Relaxed structures from a DFT study of interstitial Ti in HfO2 (P21/c)

They can include metastable forms, forms that only their symmetry keeps from distorting, and reference structures, such as a clean host or a free molecule. Many lattices were held, and may come from another functional. Learned potentials proposed many of the starting structures, and made any amorphous part.

A supercell with the defect (48 Hf, 96 O and 1 Ti atoms, charge +1, net moment 3 μB), relaxed in HSE06:
145
Lattice="-4.2489 10.3633 -5.2169 4.2489 10.3633 5.2169 11.0918 -5.1816 -5.2374" pbc="T T T"
Hf 7.763 5.393 -8.924
O 6.189 6.512 -7.965
O 6.675 3.855 -7.74
O 6.649 9.03 -7.738
O 8.492 0.879 -7.055
O 8.472 11.244 -7.051
O 3.366 6.042 -7.015
O 8.491 6.067 -7.039
Hf 5.101 4.974 -6.763
Hf 5.08 10.146 -6.755
Hf 7.32 2.383 -6.322
Hf 2.19 7.549 -6.298
Hf 7.308 7.566 -6.317
O 9.001 -1.711 -6.01
O 3.942 3.466 -6.03
O 9.053 3.459 -6.025
O -1.211 8.637 -6.02
O 3.909 8.632 -6.038
O 9.006 8.669 -6.026
O 10.849 -3.936 -5.368
O 5.738 6.441 -5.353
O 5.747 11.628 -5.354
O 10.849 11.628 -5.357
O 10.834 1.218 -5.345
O 5.756 1.26 -5.343
O 0.618 6.427 -5.327
O 0.627 11.605 -5.327
O 10.718 6.485 -5.241
O 6.244 3.933 -5.125
O 1.095 9.095 -5.071
O 6.219 9.119 -5.144
O 8.044 1.728 -4.423
O 2.926 6.905 -4.405
O 8.003 6.947 -4.396
O -2.174 12.072 -4.425
O 2.939 12.078 -4.432
O 8.065 12.108 -4.446
Hf 4.661 7.977 -4.159
Hf 9.78 13.189 -4.162
Hf 9.766 -2.38 -4.143
Hf 4.675 2.804 -4.145
Hf 9.74 2.805 -4.138
Hf -0.482 7.974 -4.146
Hf 9.73 8.019 -4.129
Hf -0.468 13.171 -4.14
Hf 4.651 13.17 -4.138
Hf 6.875 0.214 -3.69
Hf 11.972 0.203 -3.709
Hf 1.767 5.373 -3.714
Hf 6.871 5.401 -3.707
Hf 1.788 10.579 -3.717
Hf 6.906 10.589 -3.748
Hf 11.975 10.581 -3.708
Hf 6.868 15.759 -3.678
Hf 11.784 5.44 -3.508
O 8.594 -0.866 -3.422
O 3.49 4.305 -3.436
O 8.604 4.339 -3.413
O -1.581 9.493 -3.38
O 3.534 9.519 -3.447
O 8.616 9.556 -3.434
O 3.474 14.671 -3.414
O 8.6 14.679 -3.429
O 5.363 11.708 -2.763
O 5.302 1.327 -2.723
O 10.422 1.35 -2.738
O 0.189 6.527 -2.729
O 5.289 6.504 -2.731
O 0.216 11.709 -2.703
O 10.426 11.72 -2.739
O 5.298 16.88 -2.701
O 10.313 6.59 -2.619
O 5.884 8.991 -2.558
O 5.775 -1.334 -2.483
O 0.654 3.833 -2.517
O 5.794 3.835 -2.513
O 10.903 9.055 -2.495
O 0.648 14.228 -2.512
O 5.777 14.217 -2.49
O 10.854 3.871 -2.448
O 0.802 9.103 -2.347
O 2.633 11.306 -1.863
O 2.483 0.857 -1.819
O 7.614 0.868 -1.814
O 2.475 5.96 -1.81
O 7.57 6.017 -1.787
O 12.714 6.096 -1.803
O 7.611 11.23 -1.816
O 2.487 16.414 -1.814
Hf 4.416 10.178 -1.618
Hf 4.207 -0.217 -1.527
Hf -0.917 4.929 -1.53
Hf 4.234 4.946 -1.542
Hf 9.272 4.969 -1.467
Hf -0.879 10.181 -1.482
Hf 9.325 10.164 -1.527
Hf -0.914 15.342 -1.531
Hf 4.201 15.326 -1.524
Hf 1.328 2.374 -1.094
Hf 6.429 2.362 -1.091
Hf 11.555 2.38 -1.093
Hf 1.31 7.422 -1.105
Hf 6.447 7.551 -1.092
Hf 1.255 12.777 -1.077
Hf 6.483 12.765 -1.094
Hf 1.316 17.92 -1.098
Hf 11.513 7.599 -1.032
O 13.278 3.485 -0.859
O 3.116 8.503 -0.92
O 3.055 3.436 -0.816
O 8.142 3.447 -0.799
O 8.178 8.625 -0.819
O 3.004 13.829 -0.793
Ti 2.067 10.113 -0.37
O 4.871 6.425 -0.114
O 9.97 6.43 -0.065
O 4.946 11.645 -0.144
O 0.242 3.904 0.104
O 5.353 3.914 0.101
O 10.454 3.925 0.129
O 5.385 9.099 0.083
O 10.457 9.108 0.127
O 0.231 14.295 0.111
O 5.336 14.28 0.106
O 0.254 19.478 0.096
O 0.266 9.104 0.179
O 2.067 11.956 0.72
O 2.074 6.883 0.786
O 7.174 6.903 0.805
O 12.286 6.911 0.816
O 7.214 12.087 0.798
O 2.07 17.256 0.787
Hf 3.812 7.952 1.062
Hf 8.885 7.981 1.098
Hf 3.776 13.154 1.052
Hf 6.007 5.387 1.519
Hf 6.019 10.59 1.497
O 2.549 9.518 1.674
O 2.596 4.302 1.804
O 7.717 9.492 1.804
O 2.576 14.618 1.813
O 4.434 6.521 2.484
O 4.424 11.686 2.464
O 4.877 9.028 2.686
Hf 3.358 10.171 3.668
